Relaxed crystal structures

VW2O6 (P42/mnm), relaxed in r2SCAN+U:
{"group": "P4_2/mnm", "cell": {"a": 4.593, "c": 9.506}, "sites": [["V", "2a", 0, 0, 0], ["W", "4e", 0, 0, 0.3341], ["O", "4f", 0.3071, 0.3071, 0], ["O", "8j", 0.3001, 0.3001, 0.3305]]}

VTcO4 (I41md), relaxed in r2SCAN+U:
{"group": "I4_1md", "cell": {"a": 6.423, "c": 6.101}, "sites": [["Tc", "4a", 0, 0, 0], ["V", "4a", 0, 0, 0.4978], ["O", "8b", 0, 0.3074, -0.0063], ["O", "8b", 0, 0.3005, 0.4977]]}

VTcO4 (I41md), no spin, relaxed in r2SCAN+U:
{"group": "I4_1md", "cell": {"a": 6.622, "c": 5.501}, "sites": [["Tc", "4a", 0, 0, 0], ["V", "4a", 0, 0, 0.4503], ["O", "8b", 0, 0.2981, -0.0062], ["O", "8b", 0, 0.2775, 0.4941]]}

VWO4 (Cmmm), relaxed in r2SCAN+U:
{"group": "Cmmm", "cell": {"a": 6.41, "b": 6.487, "c": 3.152}, "sites": [["V", "2a", 0, 0, 0], ["W", "2c", 0.5, 0, 0.5], ["O", "4i", 0, 0.305, 0], ["O", "4h", 0.2035, 0, 0.5]]}

V2WO6 (P42/mnm), relaxed in r2SCAN+U:
{"group": "P4_2/mnm", "cell": {"a": 4.627, "c": 8.963}, "sites": [["W", "2a", 0, 0, 0], ["V", "4e", 0, 0, 0.3345], ["O", "4f", 0.2924, 0.2924, 0], ["O", "8j", 0.3025, 0.3025, 0.3408]]}

GaVO3 (R3c), relaxed in r2SCAN+U:
{"group": "R3c", "cell": {"a": 5.044, "c": 13.588}, "sites": [["Ga", "6a", 0, 0, 0.356], ["V", "6a", 0, 0, 0.1474], ["O", "18b", 0.307, 0.0058, 0.2483]]}

Ga3VO6 (R3), relaxed in r2SCAN+U:
{"group": "R3", "cell": {"a": 5.014, "c": 13.516}, "sites": [["Ga", "3a", 0, 0, 0.356], ["Ga", "3a", 0, 0, 0.8535], ["Ga", "3a", 0, 0, 0.6442], ["V", "3a", 0, 0, 0.1464], ["O", "9b", 0.3066, 0.0001, 0.2486], ["O", "9b", 0.995, 0.696, 0.7475]]}
